Relaxed structures from a DFT study of these cases:
- the reaction [C6H6N]* + Mo(CO)6 → [C6H6N]Mo(CO)5* + CO at a full inhibitor layer of aniline (bound by aniline + OH* → C6H6N* + H2O; 4.5 per nm²) on amorphous Al2O3 with 7.2 OH per nm²
- the reaction Mo(CO)6 → Mo(CO)5* + CO at a full inhibitor layer of aniline (bound by aniline + OH* → C6H6N* + H2O; 4.5 per nm²) on amorphous Al2O3 with 7.2 OH per nm²
- Mo(CO)6 adsorbed on a full inhibitor layer of aniline (bound by aniline + OH* → C6H6N* + H2O; 4.5 per nm²) on amorphous Al2O3 with 7.2 OH per nm²
- the reaction [C6H6N]* + Mo(CO)6 → [C6H6N]Mo(CO)5* + CO at a full inhibitor layer of aniline (bound by aniline + OH* → C6H6N* + H2O; 4.5 per nm²), less one molecule per cell, on amorphous Al2O3 with 7.2 OH per nm²
- the reaction Mo(CO)6 → Mo(CO)5* + CO at a full inhibitor layer of aniline (bound by aniline + OH* → C6H6N* + H2O; 4.5 per nm²), less one molecule per cell, on amorphous Al2O3 with 7.2 OH per nm²
- Mo(CO)6 adsorbed on a full inhibitor layer of aniline (bound by aniline + OH* → C6H6N* + H2O; 4.5 per nm²), less one molecule per cell, on amorphous Al2O3 with 7.2 OH per nm²

They can include metastable forms and reference structures, such as a clean host or a free molecule. Learned potentials proposed many of the starting structures, and made any amorphous part.

A slab (Al36C30H34MoN4O63), relaxed in r2SCAN+rVV10 with the first 52 atoms held:
168
Lattice="10.3634 0 0 -0.0736 10.699 0 0 0 35" pbc="T T F"
H 0.559 4.656 6
H 9.607 0.713 6.199
H 5.632 10.403 6.731
O 0.467 5.129 6.829
O 9.748 10.666 6.761
H 9.216 6.821 7.071
O 5.081 10.394 7.52
H 5.85 3.325 7.611
H 1.074 0.032 7.696
O 8.667 6.339 7.703
O 9.895 2.857 7.856
O 7.309 9.059 7.923
O 7.394 1.112 8.008
O 5.21 2.731 8.013
O 2.407 3.369 8.13
Al 9.449 4.684 8.081
Al 1.776 5.05 8.104
O 2.843 6.349 8.106
Al 8.641 10.293 8.097
O 1.708 0.529 8.281
Al 1.059 2.227 8.485
Al 5.694 1.061 8.626
O 7.882 4.029 8.639
O 9.609 8.793 8.656
Al 8.473 2.212 8.85
Al 5.698 9.097 8.78
Al 8.071 7.672 8.858
O 3.776 9.044 9.201
Al 3.864 3.176 9.336
O 0.419 4.942 9.326
O 9.387 0.712 9.424
Al 3.141 7.388 9.432
O 4.031 1.361 9.509
O 6.329 7.542 9.528
Al 2.936 10.63 9.5
O 5.972 10.427 9.972
Al 6.879 4.149 10.114
O 0.801 2.328 10.245
O 5.134 4.168 10.174
Al 10.305 8.272 10.16
O 1.593 7.613 10.329
O 9.011 7.104 10.36
O 7.605 2.534 10.503
O 2.728 4.054 10.619
Al 0.226 0.58 10.739
O 4.096 6.629 10.674
Al 0.954 4.024 10.781
O 1.936 10.629 10.955
O 7.274 5.504 11.122
Al 5.875 6.843 11.183
O 9.971 9.604 11.252
Al 4.009 4.947 11.604
Al 5.862 10.108 11.637
Al 8.899 5.921 11.708
O 10.065 4.532 11.956
Al 8.001 1.805 12.09
Al 1.998 7.285 12.078
O 9.722 1.308 12.218
O 6.358 8.456 12.215
O 4.373 10.56 12.502
O 6.859 0.541 12.586
O 2.491 5.664 12.563
O 5.244 5.959 12.616
O 0.283 7.417 12.646
Al 2.536 10.405 12.681
O 4.479 3.584 12.779
Al 10.104 9.121 12.898
O 2.729 8.555 13.07
O 7.6 3.111 13.166
O 2.31 1.423 13.337
O 8.624 5.898 13.511
O 0.874 10.236 13.541
Al 6.001 3.385 13.745
Al 0.339 1.206 13.754
Al 3.516 2.542 13.805
Al 9.703 4.315 13.84
Al 7.094 8.537 13.899
O 8.835 8.571 13.934
Al 5.414 0.237 14.012
Al 2.264 5.422 14.296
Al 5.16 6.183 14.318
O 0.23 2.864 14.415
Al 9.952 7.014 14.427
O 5.096 1.921 14.48
O 0.561 5.492 14.522
O 2.614 3.744 14.784
O 6.517 7.163 14.811
O 6.672 10.024 14.831
H 1.667 3.367 14.868
O 6.037 4.733 14.907
O 3.515 6.59 14.855
O 4.035 9.884 14.92
O 9.38 0.843 15
Al 2.85 8.351 14.953
Al 7.664 5.62 15.12
O 0.995 7.989 15.155
O 8.647 4.133 15.357
Al 8.081 0.006 15.843
Al 9.28 2.52 15.844
H 6.772 2.085 15.91
O 8.894 6.721 15.926
H 4.231 9.879 15.873
H 1.887 1.537 16.015
H 0.89 8.076 16.113
H 8.639 7.56 16.358
N 7.485 1.704 16.53
N 2.927 8.622 16.827
H 4.096 0.978 16.924
H 3.043 5.922 17.005
N 8.607 9.443 17.032
C 2.04 1.556 17.089
H 6.018 8.781 17.096
H 2.791 9.591 17.109
H 5.891 3.74 17.171
H 9.58 9.596 17.288
N 10.166 2.46 17.446
C 3.282 1.205 17.606
C 0.995 1.988 17.93
C 7.077 2.081 17.85
C 2.659 6.42 17.885
C 2.559 7.824 17.905
C 6.251 3.192 18.036
C 6.553 8.567 18.016
C 7.92 8.86 18.111
H 9.598 2.805 18.211
H 8.169 0.518 18.845
C 3.518 1.184 18.974
C 7.522 1.375 18.968
H 2.44 4.581 18.956
C 2.346 5.662 19.006
H 4.82 7.775 18.99
C 5.878 7.987 19.083
C 2.105 8.422 19.097
H 2.03 9.505 19.143
C 1.246 1.934 19.32
C 5.866 3.582 19.313
C 8.59 8.54 19.299
H 4.488 0.905 19.363
H 5.218 4.443 19.434
H 9.653 8.746 19.382
C 2.474 1.538 19.825
O 9.179 4.618 19.844
H 0.45 2.227 19.999
C 7.118 1.758 20.241
C 1.937 6.273 20.185
C 1.817 7.66 20.217
C 6.547 7.684 20.264
C 6.294 2.863 20.423
C 7.906 7.962 20.359
H 2.624 1.519 20.898
C 9.26 4.582 20.98
H 7.442 1.167 21.087
H 1.724 5.681 21.065
H 6.012 7.24 21.094
H 1.502 8.16 21.125
H 8.445 7.736 21.272
H 5.968 3.148 21.417
O 2.023 3.393 22.816
C 0.962 3.81 22.894
Mo 9.412 4.538 23.047
C 10.12 6.462 23.099
C 8.728 2.61 23.205
C 7.477 5.223 23.155
O 6.399 5.593 23.217
O 0.153 7.529 23.196
O 8.371 1.539 23.378
C 9.559 4.543 25.089
O 9.638 4.552 26.228

A slab (Al36C24H34N4O57), relaxed in r2SCAN+rVV10 with the first 52 atoms held:
155
Lattice="10.3634 0 0 -0.0736 10.699 0 0 0 30" pbc="T T F"
H 0.559 4.656 6
H 9.607 0.713 6.199
H 5.632 10.403 6.731
O 0.467 5.129 6.829
O 9.748 10.666 6.761
H 9.216 6.821 7.071
O 5.081 10.394 7.52
H 5.85 3.325 7.611
H 1.074 0.032 7.696
O 8.667 6.339 7.703
O 9.895 2.857 7.856
O 7.309 9.059 7.923
O 7.394 1.112 8.008
O 5.21 2.731 8.013
O 2.407 3.369 8.13
Al 9.449 4.684 8.081
Al 1.776 5.05 8.104
O 2.843 6.349 8.106
Al 8.641 10.293 8.097
O 1.708 0.529 8.281
Al 1.059 2.227 8.485
Al 5.694 1.061 8.626
O 7.882 4.029 8.639
O 9.609 8.793 8.656
Al 8.473 2.212 8.85
Al 5.698 9.097 8.78
Al 8.071 7.672 8.858
O 3.776 9.044 9.201
Al 3.864 3.176 9.336
O 0.419 4.942 9.326
O 9.387 0.712 9.424
Al 3.141 7.388 9.432
O 4.031 1.361 9.509
O 6.329 7.542 9.528
Al 2.936 10.63 9.5
O 5.972 10.427 9.972
Al 6.879 4.149 10.114
O 0.801 2.328 10.245
O 5.134 4.168 10.174
Al 10.305 8.272 10.16
O 1.593 7.613 10.329
O 9.011 7.104 10.36
O 7.605 2.534 10.503
O 2.728 4.054 10.619
Al 0.226 0.58 10.739
O 4.096 6.629 10.674
Al 0.954 4.024 10.781
O 1.936 10.629 10.955
O 7.274 5.504 11.122
Al 5.875 6.843 11.183
O 9.971 9.604 11.252
Al 4.009 4.947 11.604
Al 5.861 10.111 11.639
Al 8.897 5.921 11.708
O 10.066 4.536 11.957
Al 8 1.805 12.09
Al 2 7.285 12.082
O 9.721 1.307 12.218
O 6.358 8.457 12.214
O 4.372 10.557 12.51
O 6.859 0.542 12.585
O 2.486 5.659 12.562
O 5.249 5.954 12.61
O 0.287 7.425 12.656
Al 2.534 10.403 12.683
O 4.477 3.584 12.783
Al 10.102 9.127 12.898
O 2.733 8.555 13.074
O 7.596 3.11 13.167
O 2.308 1.423 13.338
O 8.627 5.907 13.511
O 0.874 10.236 13.541
Al 6 3.385 13.747
Al 0.341 1.208 13.752
Al 3.514 2.542 13.807
Al 9.709 4.326 13.84
Al 7.096 8.541 13.897
O 8.837 8.582 13.942
Al 5.406 0.236 14.02
Al 2.267 5.419 14.299
Al 5.167 6.182 14.308
O 0.224 2.867 14.406
Al 9.96 7.025 14.433
O 5.093 1.921 14.485
O 0.564 5.5 14.528
O 2.615 3.74 14.794
O 3.523 6.587 14.826
O 6.519 7.165 14.808
O 6.668 10.025 14.828
H 1.672 3.367 14.885
O 6.039 4.736 14.906
O 4.021 9.893 14.941
O 9.387 0.84 15.003
Al 2.867 8.34 14.957
Al 7.667 5.628 15.119
O 1.006 8 15.176
O 8.647 4.141 15.354
Al 8.083 0.003 15.838
Al 9.276 2.525 15.829
H 6.76 2.061 15.901
O 8.892 6.735 15.93
H 4.225 9.881 15.891
H 1.902 1.506 16.05
H 0.909 8.008 16.139
H 8.634 7.58 16.355
N 7.482 1.699 16.521
N 3.017 8.499 16.845
H 4.052 0.848 17.032
H 3.547 5.855 16.986
N 8.566 9.434 17.043
C 2.016 1.505 17.129
H 5.743 3.618 17.118
H 5.958 8.839 17.065
H 2.794 9.432 17.187
H 9.539 9.553 17.313
N 10.175 2.511 17.426
C 3.223 1.1 17.687
C 2.86 6.215 17.739
C 7.084 2.1 17.836
C 2.545 7.587 17.79
C 0.963 1.977 17.94
C 6.179 3.152 17.996
C 6.452 8.708 18.022
C 7.822 8.968 18.143
H 9.609 2.885 18.18
H 2.607 4.27 18.593
C 2.352 5.323 18.673
H 8.34 0.69 18.864
C 1.737 8.018 18.861
C 7.633 1.502 18.97
H 4.661 8.065 18.995
H 1.525 9.082 18.955
C 3.415 1.065 19.062
C 5.721 8.254 19.113
C 1.166 1.909 19.337
C 5.836 3.602 19.264
H 5.133 4.422 19.365
C 8.434 8.742 19.381
H 4.365 0.755 19.479
H 9.495 8.944 19.485
C 1.538 5.763 19.71
C 1.254 7.121 19.804
C 2.358 1.46 19.879
H 0.364 2.244 19.988
C 7.279 1.952 20.236
C 6.337 8.032 20.339
C 6.387 3.006 20.392
H 1.147 5.062 20.437
C 7.701 8.275 20.462
H 0.643 7.487 20.621
H 2.472 1.435 20.958
H 7.71 1.467 21.105
H 5.762 7.669 21.181
H 6.118 3.357 21.381
H 8.2 8.103 21.409

A slab (Al36C30H34MoN4O63), relaxed in r2SCAN+rVV10 with the first 52 atoms held:
168
Lattice="10.3634 0 0 -0.0736 10.699 0 0 0 35" pbc="T T F"
H 0.559 4.656 6
H 9.607 0.713 6.199
H 5.632 10.403 6.731
O 0.467 5.129 6.829
O 9.748 10.666 6.761
H 9.216 6.821 7.071
O 5.081 10.394 7.52
H 5.85 3.325 7.611
H 1.074 0.032 7.696
O 8.667 6.339 7.703
O 9.895 2.857 7.856
O 7.309 9.059 7.923
O 7.394 1.112 8.008
O 5.21 2.731 8.013
O 2.407 3.369 8.13
Al 9.449 4.684 8.081
Al 1.776 5.05 8.104
O 2.843 6.349 8.106
Al 8.641 10.293 8.097
O 1.708 0.529 8.281
Al 1.059 2.227 8.485
Al 5.694 1.061 8.626
O 7.882 4.029 8.639
O 9.609 8.793 8.656
Al 8.473 2.212 8.85
Al 5.698 9.097 8.78
Al 8.071 7.672 8.858
O 3.776 9.044 9.201
Al 3.864 3.176 9.336
O 0.419 4.942 9.326
O 9.387 0.712 9.424
Al 3.141 7.388 9.432
O 4.031 1.361 9.509
O 6.329 7.542 9.528
Al 2.936 10.63 9.5
O 5.972 10.427 9.972
Al 6.879 4.149 10.114
O 0.801 2.328 10.245
O 5.134 4.168 10.174
Al 10.305 8.272 10.16
O 1.593 7.613 10.329
O 9.011 7.104 10.36
O 7.605 2.534 10.503
O 2.728 4.054 10.619
Al 0.226 0.58 10.739
O 4.096 6.629 10.674
Al 0.954 4.024 10.781
O 1.936 10.629 10.955
O 7.274 5.504 11.122
Al 5.875 6.843 11.183
O 9.971 9.604 11.252
Al 4.009 4.947 11.604
Al 5.885 10.095 11.637
Al 8.885 5.94 11.73
O 10.074 4.569 11.962
Al 8.009 1.794 12.081
Al 2.004 7.281 12.091
O 9.728 1.299 12.204
O 6.387 8.437 12.219
O 4.38 10.522 12.488
O 6.881 0.526 12.574
O 2.49 5.655 12.575
O 5.243 5.965 12.611
O 4.479 3.575 12.741
O 0.296 7.446 12.683
Al 2.54 10.374 12.688
Al 10.088 9.14 12.902
O 2.759 8.529 13.09
O 7.61 3.094 13.16
O 2.307 1.406 13.303
O 0.877 10.227 13.543
O 8.649 5.955 13.556
Al 0.361 1.21 13.723
Al 6.002 3.368 13.695
Al 3.513 2.528 13.753
Al 9.745 4.367 13.832
Al 7.101 8.511 13.909
Al 5.364 0.212 14.013
O 8.851 8.6 13.999
O 0.239 2.876 14.349
Al 2.298 5.397 14.316
Al 5.188 6.148 14.313
O 5.086 1.907 14.423
Al 9.998 7.056 14.461
O 0.595 5.531 14.563
H 1.662 3.33 14.828
O 2.615 3.7 14.752
O 6.049 4.696 14.846
O 6.54 7.138 14.847
O 6.624 9.997 14.803
O 3.552 6.551 14.866
O 3.938 9.96 14.93
O 9.378 0.853 14.96
Al 2.929 8.307 14.984
Al 7.643 5.598 15.213
O 1.075 8.029 15.218
O 8.711 4.173 15.322
H 6.77 2.071 15.691
Al 8.026 0.049 15.768
Al 9.27 2.527 15.763
H 4.086 9.941 15.9
O 8.949 6.826 16.054
H 0.999 8.032 16.182
H 8.607 7.717 16.345
H 1.928 1.211 16.44
N 7.44 1.766 16.394
H 4.91 2.569 16.751
N 3.182 8.51 16.879
H 4.984 6.504 16.984
N 8.503 9.573 17.057
H 2.604 9.275 17.215
H 9.5 9.723 17.163
N 10.2 2.666 17.326
O 2.066 4.873 17.297
O 7.113 5.103 17.255
C 1.842 1.287 17.523
C 6.818 2.125 17.641
C 1.029 5.281 17.562
H 5.941 9.19 17.592
C 5.486 2.541 17.667
H 3.669 0.225 17.902
H 9.673 3.286 17.932
C 8.102 5.111 17.882
C 4.52 6.743 17.931
C 3.568 7.768 17.999
C 0.777 2.017 18.085
O 0.657 8.996 18.155
C 2.808 0.719 18.341
C 7.896 9.694 18.335
Mo 9.724 6.175 18.381
C 0.301 7.918 18.357
C 6.52 9.496 18.46
H 8.557 1.769 18.833
C 7.54 2.122 18.829
H 3.862 3.263 18.85
C 4.892 2.933 18.858
H 5.648 5.276 18.98
C 4.909 6.052 19.066
C 3.065 8.065 19.284
H 2.413 8.911 19.422
H 9.678 10.276 19.408
C 0.731 2.117 19.491
C 8.623 10.052 19.48
C 2.74 0.815 19.726
C 8.336 6.922 19.69
C 5.895 9.673 19.685
H 4.832 9.505 19.754
H 10.284 2.676 19.945
C 6.941 2.522 20.018
C 5.616 2.928 20.043
C 0.08 5.483 20.071
H 3.518 0.388 20.344
C 1.688 1.523 20.294
C 4.367 6.324 20.314
C 3.445 7.351 20.41
O 7.655 7.117 20.585
C 7.99 10.2 20.704
C 6.621 10.016 20.818
H 7.522 2.493 20.933
H 5.148 3.238 20.969
O 0.515 5.098 21.063
H 4.688 5.771 21.188
H 1.618 1.627 21.371
H 3.032 7.632 21.373
C 0.37 8.521 21.642
H 8.578 10.49 21.569
H 6.122 10.137 21.771
O 10.298 7.963 22.518

A slab (Al36C29H34MoN4O62), relaxed in r2SCAN+rVV10 with the first 52 atoms held:
166
Lattice="10.3634 0 0 -0.0736 10.699 0 0 0 35" pbc="T T F"
H 0.559 4.656 6
H 9.607 0.713 6.199
H 5.632 10.403 6.731
O 0.467 5.129 6.829
O 9.748 10.666 6.761
H 9.216 6.821 7.071
O 5.081 10.394 7.52
H 5.85 3.325 7.611
H 1.074 0.032 7.696
O 8.667 6.339 7.703
O 9.895 2.857 7.856
O 7.309 9.059 7.923
O 7.394 1.112 8.008
O 5.21 2.731 8.013
O 2.407 3.369 8.13
Al 9.449 4.684 8.081
Al 1.776 5.05 8.104
O 2.843 6.349 8.106
Al 8.641 10.293 8.097
O 1.708 0.529 8.281
Al 1.059 2.227 8.485
Al 5.694 1.061 8.626
O 7.882 4.029 8.639
O 9.609 8.793 8.656
Al 8.473 2.212 8.85
Al 5.698 9.097 8.78
Al 8.071 7.672 8.858
O 3.776 9.044 9.201
Al 3.864 3.176 9.336
O 0.419 4.942 9.326
O 9.387 0.712 9.424
Al 3.141 7.388 9.432
O 4.031 1.361 9.509
O 6.329 7.542 9.528
Al 2.936 10.63 9.5
O 5.972 10.427 9.972
Al 6.879 4.149 10.114
O 0.801 2.328 10.245
O 5.134 4.168 10.174
Al 10.305 8.272 10.16
O 1.593 7.613 10.329
O 9.011 7.104 10.36
O 7.605 2.534 10.503
O 2.728 4.054 10.619
Al 0.226 0.58 10.739
O 4.096 6.629 10.674
Al 0.954 4.024 10.781
O 1.936 10.629 10.955
O 7.274 5.504 11.122
Al 5.875 6.843 11.183
O 9.971 9.604 11.252
Al 4.009 4.947 11.604
Al 5.885 10.095 11.637
Al 8.886 5.94 11.73
O 10.074 4.568 11.963
Al 8.009 1.795 12.081
Al 2.004 7.28 12.09
O 9.728 1.3 12.204
O 6.387 8.437 12.219
O 4.38 10.524 12.484
O 6.88 0.527 12.574
O 2.49 5.655 12.576
O 5.243 5.966 12.611
O 4.478 3.575 12.74
O 0.295 7.444 12.682
Al 2.54 10.375 12.688
Al 10.088 9.139 12.902
O 2.758 8.529 13.087
O 7.61 3.095 13.16
O 2.305 1.408 13.302
O 0.876 10.227 13.542
O 8.648 5.954 13.556
Al 0.359 1.21 13.724
Al 6.001 3.368 13.694
Al 3.513 2.528 13.753
Al 9.744 4.365 13.833
Al 7.1 8.511 13.909
Al 5.365 0.213 14.01
O 8.851 8.598 14
Al 2.297 5.397 14.316
Al 5.187 6.149 14.313
O 5.086 1.908 14.423
O 0.237 2.875 14.352
Al 9.997 7.055 14.462
O 0.594 5.53 14.563
H 1.663 3.33 14.829
O 2.615 3.7 14.752
O 6.048 4.696 14.846
O 6.539 7.138 14.847
O 6.622 9.997 14.802
O 3.55 6.552 14.866
O 3.936 9.965 14.922
O 9.375 0.851 14.961
Al 2.93 8.309 14.98
Al 7.641 5.597 15.211
O 1.076 8.03 15.214
O 8.708 4.171 15.324
H 6.765 2.072 15.695
Al 8.022 0.049 15.77
Al 9.266 2.525 15.764
H 4.086 9.938 15.892
O 8.946 6.82 16.055
H 0.987 8.073 16.175
H 8.602 7.71 16.347
H 1.919 1.204 16.448
N 7.436 1.765 16.395
H 4.913 2.586 16.755
N 3.194 8.528 16.87
H 4.988 6.517 16.998
N 8.496 9.575 17.06
H 2.615 9.294 17.201
H 9.495 9.718 17.159
N 10.19 2.66 17.331
O 2.064 4.863 17.299
O 7.099 5.1 17.262
C 1.837 1.288 17.531
C 6.817 2.12 17.644
C 1.025 5.265 17.563
H 5.936 9.205 17.619
C 5.489 2.546 17.672
H 3.667 0.233 17.912
H 9.657 3.275 17.937
C 8.089 5.1 17.886
C 4.512 6.756 17.939
C 3.565 7.786 17.995
C 0.77 2.018 18.091
O 0.657 8.967 18.106
C 2.807 0.728 18.35
C 0.298 7.893 18.332
C 7.903 9.686 18.345
Mo 9.72 6.159 18.379
C 6.528 9.496 18.483
H 8.551 1.739 18.836
C 7.538 2.102 18.832
C 4.898 2.938 18.864
H 3.87 3.277 18.857
H 5.621 5.285 19.004
C 4.883 6.064 19.08
C 3.051 8.089 19.274
H 2.407 8.943 19.398
H 9.7 10.247 19.401
C 0.729 2.128 19.497
C 8.646 10.025 19.486
C 2.742 0.835 19.734
C 8.333 6.907 19.69
C 5.918 9.661 19.718
H 4.855 9.497 19.799
H 10.281 2.688 19.949
C 6.942 2.5 20.024
C 5.621 2.92 20.049
C 0.08 5.492 20.079
C 1.69 1.543 20.301
C 4.321 6.335 20.32
H 3.525 0.415 20.352
C 3.405 7.37 20.405
O 7.651 7.095 20.586
C 8.03 10.159 20.72
C 6.66 9.983 20.846
H 7.522 2.46 20.939
H 5.156 3.23 20.977
O 0.513 5.126 21.078
H 4.623 5.776 21.196
H 1.623 1.656 21.377
H 2.974 7.649 21.361
H 8.633 10.424 21.582
H 6.174 10.091 21.808

A slab (Al36C24H34N4O57), relaxed in r2SCAN+rVV10 with the first 52 atoms held:
155
Lattice="10.3634 0 0 -0.0736 10.699 0 0 0 30" pbc="T T F"
H 0.559 4.656 6
H 9.607 0.713 6.199
H 5.632 10.403 6.731
O 0.467 5.129 6.829
O 9.748 10.666 6.761
H 9.216 6.821 7.071
O 5.081 10.394 7.52
H 5.85 3.325 7.611
H 1.074 0.032 7.696
O 8.667 6.339 7.703
O 9.895 2.857 7.856
O 7.309 9.059 7.923
O 7.394 1.112 8.008
O 5.21 2.731 8.013
O 2.407 3.369 8.13
Al 9.449 4.684 8.081
Al 1.776 5.05 8.104
O 2.843 6.349 8.106
Al 8.641 10.293 8.097
O 1.708 0.529 8.281
Al 1.059 2.227 8.485
Al 5.694 1.061 8.626
O 7.882 4.029 8.639
O 9.609 8.793 8.656
Al 8.473 2.212 8.85
Al 5.698 9.097 8.78
Al 8.071 7.672 8.858
O 3.776 9.044 9.201
Al 3.864 3.176 9.336
O 0.419 4.942 9.326
O 9.387 0.712 9.424
Al 3.141 7.388 9.432
O 4.031 1.361 9.509
O 6.329 7.542 9.528
Al 2.936 10.63 9.5
O 5.972 10.427 9.972
Al 6.879 4.149 10.114
O 0.801 2.328 10.245
O 5.134 4.168 10.174
Al 10.305 8.272 10.16
O 1.593 7.613 10.329
O 9.011 7.104 10.36
O 7.605 2.534 10.503
O 2.728 4.054 10.619
Al 0.226 0.58 10.739
O 4.096 6.629 10.674
Al 0.954 4.024 10.781
O 1.936 10.629 10.955
O 7.274 5.504 11.122
Al 5.875 6.843 11.183
O 9.971 9.604 11.252
Al 4.009 4.947 11.604
Al 5.861 10.109 11.638
Al 8.901 5.921 11.707
O 10.064 4.531 11.954
Al 8.003 1.803 12.088
Al 1.997 7.282 12.078
O 9.723 1.303 12.223
O 6.357 8.457 12.22
O 4.373 10.559 12.509
O 6.86 0.542 12.582
O 2.491 5.662 12.567
O 5.244 5.958 12.617
O 0.279 7.41 12.64
Al 2.537 10.402 12.678
O 4.48 3.58 12.78
Al 10.104 9.117 12.897
O 2.728 8.553 13.067
O 7.603 3.108 13.168
O 2.315 1.415 13.35
O 8.621 5.895 13.507
O 0.876 10.23 13.538
Al 6.004 3.382 13.745
Al 0.343 1.198 13.758
Al 3.52 2.539 13.808
Al 9.701 4.311 13.835
Al 7.095 8.542 13.907
O 8.838 8.568 13.939
Al 5.419 0.231 14.021
Al 2.263 5.421 14.301
Al 5.161 6.185 14.317
O 0.225 2.859 14.405
Al 9.949 7.008 14.421
O 5.1 1.918 14.487
O 0.559 5.487 14.521
O 2.621 3.743 14.791
O 6.519 7.162 14.815
O 6.691 10.037 14.829
H 1.68 3.367 14.883
O 6.036 4.732 14.905
O 3.515 6.59 14.856
Al 2.851 8.349 14.949
O 4.074 9.847 14.931
O 9.412 0.827 15.03
Al 7.663 5.616 15.114
O 0.99 7.984 15.144
O 8.648 4.132 15.356
Al 9.296 2.523 15.839
Al 8.097 0.003 15.859
H 6.789 2.079 15.92
O 8.891 6.722 15.921
H 4.3 9.781 15.875
H 1.905 1.51 16.022
H 0.883 8.055 16.103
H 8.595 7.561 16.325
N 7.509 1.708 16.537
N 2.904 8.631 16.821
H 4.089 0.913 16.949
C 2.053 1.549 17.097
H 5.775 3.625 17.145
H 3.214 5.977 17.076
N 8.483 9.417 17.076
H 2.73 9.599 17.082
N 10.208 2.532 17.429
H 9.457 9.346 17.353
C 3.283 1.178 17.628
H 5.92 10.025 17.566
C 2.605 6.429 17.848
C 2.403 7.823 17.835
C 1.018 2.028 17.925
C 7.128 2.114 17.854
C 6.225 3.166 18.02
C 7.644 8.816 18.032
H 9.648 2.902 18.189
C 6.304 9.199 18.162
H 2.254 4.565 18.831
H 9.153 7.468 18.764
H 8.387 0.696 18.867
C 2.084 5.636 18.86
C 8.12 7.787 18.856
C 1.679 8.38 18.909
H 1.533 9.458 18.942
C 3.516 1.183 18.997
C 7.69 1.517 18.984
C 5.47 8.577 19.08
H 4.44 8.901 19.168
C 1.263 2.001 19.317
C 5.891 3.618 19.289
H 4.483 0.904 19.396
H 5.186 4.434 19.394
C 2.477 1.582 19.835
C 7.281 7.167 19.77
C 1.369 6.201 19.911
C 1.184 7.58 19.93
C 5.949 7.553 19.888
H 0.476 2.34 19.984
C 7.351 1.975 20.251
C 6.459 3.03 20.413
H 7.673 6.366 20.387
H 5.292 7.068 20.599
H 0.969 5.578 20.702
H 0.634 8.042 20.743
H 2.623 1.586 20.909
H 7.79 1.496 21.119
H 6.2 3.38 21.404
